Relaxed structures: Ag(111) on Na2O(110) (antifluorite structure)

The metal film is strained to fit the substrate, and the learned potential PET-MAD placed it. DFT then relaxed the substrate's upper half and the film's two nearest planes, with the rest of the film rigid.

The interface (48 Ag, 40 Na and 20 O atoms), relaxed in r2SCAN+rVV10:
108
Lattice="0 5.4779 0 -15.4937 0 0 0 0 28.6104" pbc="T T F"
Na -13.558 1.254 5.5
Na -9.685 1.254 5.5
Na -5.811 1.254 5.5
Na -1.938 1.254 5.5
Na -13.555 4.205 5.503
Na -9.682 4.205 5.503
Na -5.808 4.205 5.503
Na -1.935 4.205 5.503
O -11.62 5.47 5.656
O -7.747 5.47 5.656
O -3.873 5.47 5.656
O 0 5.47 5.656
O -13.559 2.734 7.404
O -9.685 2.734 7.404
O -5.812 2.734 7.404
O -1.938 2.734 7.404
Na -11.62 1.364 7.475
Na -7.747 1.364 7.475
Na -3.874 1.364 7.475
Na 0 1.364 7.475
Na -15.491 4.097 7.477
Na -11.617 4.097 7.477
Na -7.744 4.097 7.477
Na -3.871 4.097 7.477
O -11.62 0 9.411
O -7.747 0 9.411
O -3.873 0 9.411
O 0 0 9.411
Na -13.557 1.369 9.411
Na -9.684 1.369 9.411
Na -5.81 1.369 9.411
Na -1.937 1.369 9.411
Na -13.557 4.108 9.41
Na -9.684 4.108 9.41
Na -5.81 4.108 9.41
Na -1.937 4.108 9.41
Na -0.013 1.348 11.345
Na -3.858 1.353 11.341
Na -11.605 4.129 11.343
Na -7.76 4.133 11.346
Na -11.623 1.411 11.351
Na -7.744 1.413 11.353
O -13.557 2.738 11.369
O -5.81 2.743 11.369
O -1.935 2.715 11.4
O -9.682 2.766 11.401
Na -15.491 4.068 11.353
Na -3.876 4.07 11.351
O -11.649 0.053 13.218
O -7.713 0.063 13.233
O -15.46 5.421 13.232
O -3.901 5.43 13.216
Na -13.623 1.341 13.283
Na -9.685 1.32 13.329
Na -5.74 1.348 13.275
Na -13.488 4.136 13.276
Na -5.876 4.143 13.282
Na -1.937 4.163 13.328
Na -1.934 1.313 13.365
Na -9.681 4.17 13.366
Ag -4.344 5.009 15.548
Ag -12.095 0.485 15.552
Ag -7.232 0.525 15.575
Ag -14.979 4.962 15.577
Ag -14.813 2.207 16.027
Ag -4.454 2.268 15.96
Ag -12.201 3.226 15.959
Ag -7.068 3.281 16.027
Ag -9.654 1.988 16.116
Ag -1.906 3.504 16.116
Ag -1.915 0.802 16.155
Ag -9.664 4.691 16.154
Ag -5.534 0.676 18.046
Ag -13.281 4.814 18.048
Ag -10.729 0.655 18.338
Ag -13.225 2.053 18.35
Ag -5.479 3.437 18.349
Ag -2.984 4.836 18.337
Ag -0.277 0.707 18.355
Ag -8.046 2.021 18.374
Ag -2.939 2.089 18.409
Ag -10.686 3.401 18.409
Ag -0.299 3.467 18.374
Ag -8.024 4.782 18.354
Ag -14.19 0.692 20.691
Ag -9.026 0.692 20.691
Ag -3.861 0.692 20.691
Ag -11.608 2.061 20.691
Ag -6.444 2.061 20.691
Ag -1.279 2.061 20.691
Ag -14.19 3.431 20.691
Ag -9.026 3.431 20.691
Ag -3.861 3.431 20.691
Ag -11.608 4.8 20.691
Ag -6.444 4.8 20.691
Ag -1.279 4.8 20.691
Ag -12.469 0.692 23.044
Ag -7.304 0.692 23.044
Ag -2.14 0.692 23.044
Ag -15.051 2.061 23.044
Ag -9.886 2.061 23.044
Ag -4.722 2.061 23.044
Ag -12.469 3.431 23.044
Ag -7.304 3.431 23.044
Ag -2.14 3.431 23.044
Ag -15.051 4.8 23.044
Ag -9.886 4.8 23.044
Ag -4.722 4.8 23.044

The substrate's slab alone (40 Na and 20 O atoms), relaxed in r2SCAN+rVV10:
60
Lattice="0 5.4779 0 -15.4937 0 0 0 0 28.6104" pbc="T T F"
Na -13.558 1.254 5.5
Na -9.685 1.254 5.5
Na -5.811 1.254 5.5
Na -1.938 1.254 5.5
Na -13.555 4.205 5.503
Na -9.682 4.205 5.503
Na -5.808 4.205 5.503
Na -1.935 4.205 5.503
O -11.62 5.47 5.656
O -7.747 5.47 5.656
O -3.873 5.47 5.656
O 0 5.47 5.656
O -13.559 2.734 7.404
O -9.685 2.734 7.404
O -5.812 2.734 7.404
O -1.938 2.734 7.404
Na -11.62 1.364 7.475
Na -7.747 1.364 7.475
Na -3.874 1.364 7.475
Na 0 1.364 7.475
Na -15.491 4.097 7.477
Na -11.617 4.097 7.477
Na -7.744 4.097 7.477
Na -3.871 4.097 7.477
O -11.62 0 9.411
O -7.747 0 9.411
O -3.873 0 9.411
O 0 0 9.411
Na -13.557 1.369 9.411
Na -9.684 1.369 9.411
Na -5.81 1.369 9.411
Na -1.937 1.369 9.411
Na -13.557 4.108 9.41
Na -9.684 4.108 9.41
Na -5.81 4.108 9.41
Na -1.937 4.108 9.41
Na -11.623 1.373 11.343
Na -7.75 1.373 11.343
Na -3.876 1.373 11.343
Na -0.003 1.373 11.343
Na -15.491 4.107 11.342
Na -11.618 4.107 11.342
Na -7.745 4.107 11.342
Na -3.871 4.107 11.342
O -13.558 2.738 11.414
O -9.685 2.738 11.414
O -5.811 2.738 11.414
O -1.938 2.738 11.414
O -11.621 5.476 13.166
O -7.747 5.476 13.166
O -3.874 5.476 13.166
O 0 5.476 13.166
Na -13.558 1.256 13.319
Na -9.684 1.256 13.319
Na -5.811 1.256 13.319
Na -1.938 1.256 13.319
Na -13.554 4.211 13.32
Na -9.681 4.211 13.32
Na -5.807 4.211 13.32
Na -1.934 4.211 13.32

The strained film alone (48 Ag atoms), relaxed in r2SCAN+rVV10:
48
Lattice="0 5.4779 0 -15.4937 0 0 0 0 28.6104" pbc="T T F"
Ag -12.617 0.75 15.497
Ag -7.453 0.75 15.497
Ag -2.288 0.75 15.497
Ag -15.199 2.12 15.497
Ag -10.035 2.12 15.497
Ag -4.87 2.12 15.497
Ag -12.617 3.489 15.497
Ag -7.453 3.489 15.497
Ag -2.288 3.489 15.497
Ag -15.199 4.859 15.497
Ag -10.035 4.859 15.497
Ag -4.87 4.859 15.497
Ag -10.98 0.75 17.859
Ag -5.816 0.75 17.859
Ag -0.651 0.75 17.859
Ag -13.562 2.119 17.859
Ag -8.398 2.119 17.859
Ag -3.233 2.119 17.859
Ag -10.98 3.488 17.859
Ag -5.816 3.488 17.859
Ag -0.651 3.488 17.859
Ag -13.562 4.858 17.859
Ag -8.398 4.858 17.859
Ag -3.233 4.858 17.859
Ag -14.509 0.75 20.207
Ag -9.345 0.75 20.207
Ag -4.18 0.75 20.207
Ag -11.927 2.12 20.207
Ag -6.762 2.12 20.207
Ag -1.598 2.12 20.207
Ag -14.509 3.489 20.207
Ag -9.345 3.489 20.207
Ag -4.18 3.489 20.207
Ag -11.927 4.859 20.207
Ag -6.762 4.859 20.207
Ag -1.598 4.859 20.207
Ag -12.788 0.75 22.56
Ag -7.623 0.75 22.56
Ag -2.458 0.75 22.56
Ag -15.37 2.12 22.56
Ag -10.205 2.12 22.56
Ag -5.041 2.12 22.56
Ag -12.788 3.489 22.56
Ag -7.623 3.489 22.56
Ag -2.458 3.489 22.56
Ag -15.37 4.859 22.56
Ag -10.205 4.859 22.56
Ag -5.041 4.859 22.56
